Relaxed surfaces of ZrPt3 (Pm-3m)

Miller indices refer to the conventional cell with roughly a = 4.0 Å. A slab's termination, or an adsorbate's site, needn't be the most stable one. Unless it was free, the lattice is the bulk crystal's, which may come from another functional.

A (111) slab (21 Pt and 7 Zr atoms), relaxed in r2SCAN:
28
Lattice="5.6879 0 0 2.8439 4.9258 0 0 0 28.9324" pbc="T T F"
Pt 4.289 2.476 7.514
Pt 7.087 2.476 7.514
Pt 5.688 4.899 7.514
Zr 0 0 7.566
Zr 5.688 3.284 9.69
Pt 1.421 0.82 9.846
Pt 4.267 0.82 9.846
Pt 2.844 3.285 9.846
Zr 2.844 1.642 12.152
Pt 5.688 1.644 12.153
Pt 4.267 4.104 12.153
Pt 7.108 4.104 12.153
Zr 0 0 14.466
Pt 2.844 0 14.466
Pt 1.422 2.463 14.466
Pt 4.266 2.463 14.466
Pt 1.424 0.822 16.779
Pt 4.264 0.822 16.779
Pt 2.844 3.282 16.779
Zr 5.688 3.284 16.78
Pt 5.688 1.641 19.086
Pt 4.265 4.106 19.086
Pt 7.111 4.106 19.086
Zr 2.844 1.642 19.242
Zr 0 0 21.366
Pt 2.844 0.027 21.418
Pt 1.445 2.449 21.418
Pt 4.243 2.449 21.418

A (221) slab (48 Pt and 16 Zr atoms), relaxed in r2SCAN:
64
Lattice="5.6879 0 0 0 17.0636 0 0 0 25.7252" pbc="T T F"
Pt 1.434 1.285 7.637
Pt 4.254 1.285 7.637
Pt 0 16.026 8.248
Zr 0 7.438 8.281
Pt 2.844 7.456 8.271
Zr 2.844 16.145 8.318
Pt 1.436 5.188 8.831
Pt 4.252 5.188 8.831
Pt 1.392 13.764 8.895
Pt 4.296 13.764 8.895
Zr 2.844 2.798 9.409
Pt 0 2.854 9.529
Pt 2.844 11.415 9.541
Zr 0 11.449 9.557
Pt 1.4 9.077 9.979
Pt 4.287 9.077 9.979
Pt 1.416 0.481 10.274
Pt 4.272 0.481 10.274
Zr 2.844 6.601 10.759
Pt 0 6.669 10.819
Zr 0 15.138 10.811
Pt 2.844 15.175 10.939
Pt 1.426 4.261 11.525
Pt 4.262 4.261 11.525
Pt 1.422 12.817 11.567
Pt 4.266 12.817 11.567
Pt 0 10.409 12.111
Zr 2.844 10.407 12.073
Zr 0 1.936 12.203
Pt 2.844 1.906 12.212
Pt 1.42 8.058 12.806
Pt 4.268 8.058 12.806
Pt 1.42 16.59 12.919
Pt 4.268 16.59 12.919
Zr 0 5.648 13.522
Pt 2.844 5.678 13.513
Pt 0 14.239 13.614
Zr 2.844 14.241 13.652
Pt 1.426 3.323 14.2
Pt 4.262 3.323 14.2
Pt 1.422 11.831 14.158
Pt 4.266 11.831 14.158
Pt 2.844 9.472 14.786
Pt 0 0.915 14.906
Zr 0 9.51 14.914
Zr 2.844 0.982 14.966
Pt 1.416 7.103 15.451
Pt 4.272 7.103 15.451
Pt 1.4 15.57 15.747
Pt 4.287 15.57 15.747
Pt 0 4.73 16.196
Zr 0 13.199 16.168
Pt 2.844 13.232 16.184
Zr 2.844 4.786 16.316
Pt 1.392 10.883 16.83
Pt 4.296 10.883 16.83
Pt 1.436 2.396 16.894
Pt 4.252 2.396 16.894
Zr 0 0.146 17.444
Zr 2.844 8.502 17.407
Pt 2.844 0.128 17.454
Pt 0 8.621 17.477
Pt 1.434 6.299 18.088
Pt 4.254 6.299 18.088

A (211) slab (42 Pt and 14 Zr atoms), relaxed in r2SCAN:
56
Lattice="5.6879 0 0 0 13.9324 0 0 0 26.4936" pbc="T T F"
Pt 1.448 0.15 7.661
Pt 4.239 0.15 7.661
Zr 0 2.293 8.402
Pt 2.844 2.394 8.37
Zr 0 9.288 8.445
Pt 2.844 9.364 8.442
Pt 1.382 11.612 9.14
Pt 4.305 11.612 9.14
Pt 1.392 4.678 9.183
Pt 4.296 4.678 9.183
Pt 0 6.998 9.835
Zr 2.844 7.005 9.766
Zr 2.844 0.054 9.93
Pt 0 13.907 10.013
Pt 1.416 2.336 10.829
Pt 4.272 2.336 10.829
Pt 1.41 9.261 10.8
Pt 4.278 9.261 10.8
Zr 0 4.671 11.536
Pt 2.844 4.66 11.622
Zr 0 11.603 11.562
Pt 2.844 11.592 11.627
Pt 1.433 6.967 12.391
Pt 4.254 6.967 12.391
Pt 1.418 13.913 12.449
Pt 4.27 13.913 12.449
Pt 0 2.322 13.247
Zr 2.844 2.322 13.247
Pt 0 9.288 13.247
Zr 2.844 9.288 13.247
Pt 1.418 4.663 14.044
Pt 4.27 4.663 14.044
Pt 1.433 11.61 14.102
Pt 4.254 11.61 14.102
Zr 0 6.973 14.932
Pt 2.844 6.985 14.866
Pt 2.844 13.917 14.871
Zr 0 13.905 14.958
Pt 1.416 2.309 15.665
Pt 4.272 2.309 15.665
Pt 1.41 9.315 15.694
Pt 4.278 9.315 15.694
Pt 0 4.67 16.48
Zr 2.844 4.591 16.563
Pt 0 11.578 16.659
Zr 2.844 11.571 16.728
Pt 1.392 13.898 17.311
Pt 4.296 13.898 17.311
Pt 1.382 6.965 17.353
Pt 4.305 6.965 17.353
Zr 0 9.289 18.048
Pt 2.844 2.25 18.123
Zr 0 2.351 18.092
Pt 2.844 9.212 18.052
Pt 1.448 4.494 18.832
Pt 4.239 4.494 18.832
